Relaxed surfaces of MgHgTe2 (I-42d)

Miller indices refer to the conventional cell with roughly a = 6.5 Å, c = 13.0 Å. A slab's termination, or an adsorbate's site, needn't be the most stable one. Unless it was free, the lattice is the bulk crystal's, which may come from another functional.

A (110) slab (6 Hg, 6 Mg and 12 Te atoms), relaxed in r2SCAN:
24
Lattice="7.9995 0 0 -2.7175 7.5238 0 0 0 25.8757" pbc="T T F"
Te -0.005 2.829 6.918
Te 2.543 6.58 7.017
Hg 7.655 0.205 7.805
Mg 2.337 3.968 7.818
Hg -1.222 3.696 9.274
Mg 1.362 7.48 9.36
Te 4.075 2.746 9.541
Te -1.273 6.545 9.602
Te 0.027 2.759 11.735
Te 2.72 6.56 11.674
Hg 2.711 3.701 11.909
Mg -2.631 7.484 11.874
Mg -1.272 3.722 14.002
Hg 1.352 7.463 13.967
Te -1.332 6.521 14.141
Te 4.079 2.799 14.202
Te 0.085 2.783 16.274
Te 2.716 6.508 16.334
Mg 2.721 3.718 16.516
Hg -2.581 7.458 16.602
Mg 3.696 0.206 18.058
Hg 6.297 3.967 18.071
Te 3.902 2.818 18.859
Te -1.364 6.591 18.958
